Relaxed structures from a DFT study of CCHCHCHCCC adsorbed on Al/Ni-terminated NiAl(110)

They can include metastable forms and reference structures, such as a clean host or a free molecule. Learned potentials proposed many of the starting structures, and made any amorphous part.

A slab (Al32C7H3Ni32), relaxed in rev-vdW-DF2 with the first 32 atoms held:
74
Lattice="9.9787 0 0 -3.3262 9.408 0 0 0 22.5" pbc="T T F"
Ni 0 0 6
Al 2.495 0 6
Ni 4.989 0 6
Al 7.484 0 6
Al -0.832 2.352 6
Ni 1.663 2.352 6
Al 4.158 2.352 6
Ni 6.652 2.352 6
Ni -1.663 4.704 6
Al 0.832 4.704 6
Ni 3.326 4.704 6
Al 5.821 4.704 6
Al -2.495 7.056 6
Ni 0 7.056 6
Al 2.495 7.056 6
Ni 4.989 7.056 6
Al 0.832 1.176 8.037
Ni 3.326 1.176 8.037
Al 5.821 1.176 8.037
Ni 8.316 1.176 8.037
Ni 0 3.528 8.037
Al 2.495 3.528 8.037
Ni 4.989 3.528 8.037
Al 7.484 3.528 8.037
Al -0.832 5.88 8.037
Ni 1.663 5.88 8.037
Al 4.158 5.88 8.037
Ni 6.653 5.88 8.037
Ni -1.663 8.232 8.037
Al 0.832 8.232 8.037
Ni 3.326 8.232 8.037
Al 5.821 8.232 8.037
Al -0.814 2.333 10.018
Al 4.153 2.329 10.049
Al 0.824 4.718 10.038
Ni 3.325 4.716 10.021
Al 5.856 4.729 10.019
Al 2.473 7.063 10.017
Ni 4.97 7.061 10.034
Al 4.18 9.403 10.042
Ni 0.039 0.001 10.078
Al 2.507 0.009 10.097
Ni 4.992 0.008 10.076
Ni 1.672 2.314 10.088
Ni 6.656 2.344 10.099
Ni 8.317 4.667 10.06
Al 7.456 7.013 10.084
Ni -0.015 7.096 10.062
Ni 4.775 3.741 11.853
Ni 3.285 8.222 11.949
Ni 8.398 1.161 11.964
Ni 0.016 3.479 11.953
Ni 1.617 5.962 11.972
Ni -1.75 8.116 12.048
Al 2.385 3.658 12.129
Al -0.825 5.847 12.134
Al 0.932 1.137 12.241
Al 5.951 1.097 12.192
Al 7.61 3.456 12.18
Ni 6.59 5.785 12.182
Al 4.07 5.99 12.163
Al 5.786 8.207 12.171
Al 0.781 8.277 12.166
Ni 3.551 1.518 12.323
C 2.556 0.061 13.159
C 6.128 4.33 13.362
C 5.479 3.238 13.665
C 4.791 2.023 13.825
C -0.521 9.161 14.518
H -1.076 8.32 14.957
C 4.56 1.444 15.1
C 3.7 0.398 15.398
H 5.122 1.875 15.937
H 3.708 0.033 16.428

A slab (Al32C7H3Ni32), relaxed in rev-vdW-DF2 with the first 32 atoms held:
74
Lattice="9.9787 0 0 -3.3262 9.408 0 0 0 22.5" pbc="T T F"
Ni 0 0 6
Al 2.495 0 6
Ni 4.989 0 6
Al 7.484 0 6
Al -0.832 2.352 6
Ni 1.663 2.352 6
Al 4.158 2.352 6
Ni 6.652 2.352 6
Ni -1.663 4.704 6
Al 0.832 4.704 6
Ni 3.326 4.704 6
Al 5.821 4.704 6
Al -2.495 7.056 6
Ni 0 7.056 6
Al 2.495 7.056 6
Ni 4.989 7.056 6
Al 0.832 1.176 8.037
Ni 3.326 1.176 8.037
Al 5.821 1.176 8.037
Ni 8.316 1.176 8.037
Ni 0 3.528 8.037
Al 2.495 3.528 8.037
Ni 4.989 3.528 8.037
Al 7.484 3.528 8.037
Al -0.832 5.88 8.037
Ni 1.663 5.88 8.037
Al 4.158 5.88 8.037
Ni 6.653 5.88 8.037
Ni -1.663 8.232 8.037
Al 0.832 8.232 8.037
Ni 3.326 8.232 8.037
Al 5.821 8.232 8.037
Ni 9.964 0.011 10.049
Ni 1.645 2.336 9.992
Al 4.141 2.307 10.005
Al -0.835 2.363 10.022
Al 0.835 4.706 10.031
Ni 3.349 4.694 10.039
Ni 8.299 4.718 10.034
Al 2.5 7.046 10.046
Al -2.488 7.066 10.048
Ni 0.008 7.059 10.013
Al -0.821 9.396 10.035
Ni 5.049 0.008 10.11
Al 5.828 4.703 10.075
Ni 5.002 7.051 10.085
Al 4.169 9.405 10.105
Ni 6.638 2.328 10.168
Ni 4.752 3.415 11.938
Ni 3.34 1.11 11.954
Ni 0 3.559 11.953
Ni 1.672 5.836 11.972
Ni -1.645 8.255 11.971
Ni 8.458 1.351 12.077
Al 2.405 3.488 12.139
Al 7.54 3.608 12.135
Ni 6.763 6.035 12.1
Ni 3.223 7.982 12.138
Al 5.847 8.293 12.141
Al 0.899 1.194 12.17
Al 4.187 5.79 12.188
Al -0.776 5.909 12.17
Al 0.806 8.192 12.178
Al 5.943 1.093 12.354
C 5.84 4.711 13.142
C 4.312 9.28 13.118
C 5.798 3.508 13.692
C 6.076 2.221 14.085
C 4.199 9.056 14.526
H 4.627 8.113 14.897
C 6.393 1.715 15.346
C 6.99 0.465 15.531
H 6.172 2.318 16.234
H 7.109 0.11 16.557

A slab (Al32C7H3Ni32), relaxed in rev-vdW-DF2 with the first 32 atoms held:
74
Lattice="9.9787 0 0 -3.3262 9.408 0 0 0 22.5" pbc="T T F"
Ni 0 0 6
Al 2.495 0 6
Ni 4.989 0 6
Al 7.484 0 6
Al -0.832 2.352 6
Ni 1.663 2.352 6
Al 4.158 2.352 6
Ni 6.652 2.352 6
Ni -1.663 4.704 6
Al 0.832 4.704 6
Ni 3.326 4.704 6
Al 5.821 4.704 6
Al -2.495 7.056 6
Ni 0 7.056 6
Al 2.495 7.056 6
Ni 4.989 7.056 6
Al 0.832 1.176 8.037
Ni 3.326 1.176 8.037
Al 5.821 1.176 8.037
Ni 8.316 1.176 8.037
Ni 0 3.528 8.037
Al 2.495 3.528 8.037
Ni 4.989 3.528 8.037
Al 7.484 3.528 8.037
Al -0.832 5.88 8.037
Ni 1.663 5.88 8.037
Al 4.158 5.88 8.037
Ni 6.653 5.88 8.037
Ni -1.663 8.232 8.037
Al 0.832 8.232 8.037
Ni 3.326 8.232 8.037
Al 5.821 8.232 8.037
Al 2.512 0.045 10.012
Ni 5.007 0.015 10.009
Al -0.818 2.338 10.036
Al 4.168 2.376 10.035
Ni 6.657 2.364 10.011
Al 0.827 4.723 10.027
Al 2.465 7.053 10.048
Al 4.152 9.389 9.998
Ni 1.655 2.362 10.065
Ni 3.337 4.698 10.06
Al 5.827 4.706 10.083
Ni 8.302 4.692 10.057
Ni 5.011 7.021 10.119
Al 7.454 7.03 10.146
Ni -0.073 7.063 10.126
Ni 6.65 9.395 10.062
Ni 8.252 1.132 11.887
Ni 3.359 1.261 11.948
Ni 0.002 3.577 11.952
Ni 1.558 5.889 11.995
Ni -1.443 8.348 11.963
Ni 3.312 8.27 11.959
Al 5.803 1.202 12.128
Al 7.569 3.401 12.111
Ni 4.875 3.585 12.074
Al 5.744 8.252 12.143
Al 0.783 1.25 12.239
Al 2.43 3.554 12.2
Al -0.931 5.856 12.22
Al 3.974 5.935 12.176
Al 0.911 8.277 12.152
Ni 6.378 5.609 12.43
C 6.079 4.04 13.431
C -2.672 9.073 13.446
C -2.491 7.798 13.634
C 7.386 6.424 13.876
C 6.49 3.734 14.72
H 6.216 2.756 15.133
C 7.652 5.859 15.146
C 7.26 4.588 15.537
H -1.787 6.477 15.872
H 7.544 4.232 16.528

A slab (Al32C7H3Ni32), relaxed in rev-vdW-DF2 with the first 32 atoms held:
74
Lattice="9.9787 0 0 -3.3262 9.408 0 0 0 22.5" pbc="T T F"
Ni 0 0 6
Al 2.495 0 6
Ni 4.989 0 6
Al 7.484 0 6
Al -0.832 2.352 6
Ni 1.663 2.352 6
Al 4.158 2.352 6
Ni 6.652 2.352 6
Ni -1.663 4.704 6
Al 0.832 4.704 6
Ni 3.326 4.704 6
Al 5.821 4.704 6
Al -2.495 7.056 6
Ni 0 7.056 6
Al 2.495 7.056 6
Ni 4.989 7.056 6
Al 0.832 1.176 8.037
Ni 3.326 1.176 8.037
Al 5.821 1.176 8.037
Ni 8.316 1.176 8.037
Ni 0 3.528 8.037
Al 2.495 3.528 8.037
Ni 4.989 3.528 8.037
Al 7.484 3.528 8.037
Al -0.832 5.88 8.037
Ni 1.663 5.88 8.037
Al 4.158 5.88 8.037
Ni 6.653 5.88 8.037
Ni -1.663 8.232 8.037
Al 0.832 8.232 8.037
Ni 3.326 8.232 8.037
Al 5.821 8.232 8.037
Ni 3.347 4.724 9.996
Al 5.825 4.687 10.014
Al 0.858 4.755 9.995
Ni 4.949 7.045 9.991
Al 7.471 7.03 10.044
Al 2.477 7.07 10.018
Al -0.813 2.328 10.099
Ni 1.651 2.348 10.094
Al 4.168 2.341 10.058
Ni 6.716 2.335 10.08
Ni -1.645 4.685 10.059
Ni -0.029 7.078 10.106
Ni -3.288 9.397 10.108
Al -0.825 9.404 10.087
Ni 1.64 9.403 10.057
Al 4.162 9.395 10.066
Ni 0.24 3.639 11.908
Ni 6.574 5.839 11.928
Ni 5.02 3.545 11.963
Ni 1.671 5.973 11.954
Ni 3.257 8.186 11.971
Ni 8.304 1.024 12.091
Al 0.969 1.151 12.137
Al 2.602 3.615 12.129
Ni -1.842 7.972 12.14
Al 5.719 8.125 12.124
Al 5.884 1.166 12.183
Ni 3.486 1.353 12.189
Al 7.42 3.527 12.163
Al 4.133 5.873 12.187
Al 0.782 8.28 12.194
Al -0.874 5.785 12.309
C -0.854 9.378 13.073
C -1.039 4.123 13.464
C -0.711 2.857 13.587
C -0.274 1.544 13.677
C -1.415 8.774 14.239
H -0.819 7.991 14.728
C -0.135 0.77 14.876
C -2.536 9.173 15.058
H 9.176 0.995 15.716
H -2.614 8.614 15.995

A slab (Al32C7H3Ni32), relaxed in rev-vdW-DF2 with the first 32 atoms held:
74
Lattice="9.9787 0 0 -3.3262 9.408 0 0 0 22.5" pbc="T T F"
Ni 0 0 6
Al 2.495 0 6
Ni 4.989 0 6
Al 7.484 0 6
Al -0.832 2.352 6
Ni 1.663 2.352 6
Al 4.158 2.352 6
Ni 6.652 2.352 6
Ni -1.663 4.704 6
Al 0.832 4.704 6
Ni 3.326 4.704 6
Al 5.821 4.704 6
Al -2.495 7.056 6
Ni 0 7.056 6
Al 2.495 7.056 6
Ni 4.989 7.056 6
Al 0.832 1.176 8.037
Ni 3.326 1.176 8.037
Al 5.821 1.176 8.037
Ni 8.316 1.176 8.037
Ni 0 3.528 8.037
Al 2.495 3.528 8.037
Ni 4.989 3.528 8.037
Al 7.484 3.528 8.037
Al -0.832 5.88 8.037
Ni 1.663 5.88 8.037
Al 4.158 5.88 8.037
Ni 6.653 5.88 8.037
Ni -1.663 8.232 8.037
Al 0.832 8.232 8.037
Ni 3.326 8.232 8.037
Al 5.821 8.232 8.037
Ni 0.013 0.018 10.044
Ni 1.646 2.343 10.021
Al 4.154 2.324 10.037
Al 9.132 2.361 10.014
Al 0.832 4.715 10.031
Al 2.528 7.034 10.028
Ni 0.04 7.079 10.035
Al -0.834 9.395 10.006
Al 4.167 9.393 10.041
Ni 6.626 2.339 10.132
Ni 3.357 4.666 10.121
Al 5.819 4.683 10.107
Ni 8.291 4.717 10.06
Ni 5.025 7.025 10.083
Al -2.472 7.079 10.073
Ni 1.672 9.4 10.084
Ni 8.291 1.2 11.941
Ni -0.055 3.566 11.945
Ni 3.145 1.159 11.977
Ni 1.691 5.879 11.966
Ni 3.369 8.195 11.971
Ni 4.619 3.371 12.122
Al 7.551 3.547 12.123
Al -0.784 5.934 12.129
Ni 6.725 6.01 12.092
Ni -1.618 8.362 12.078
Al 0.713 1.248 12.175
Al 2.301 3.529 12.176
Al 4.18 5.886 12.171
Al 0.934 8.162 12.182
Al 5.839 8.3 12.171
Al 5.842 1.077 12.264
C 6.058 4.663 13.204
C -0.428 9.245 13.312
C 5.804 3.506 13.745
C 5.222 2.244 13.87
C -0.183 9.214 14.673
C 4.662 1.814 15.117
H -0.645 8.393 15.241
C 3.871 0.735 15.465
H 4.991 2.42 15.969
H 3.765 0.582 16.542
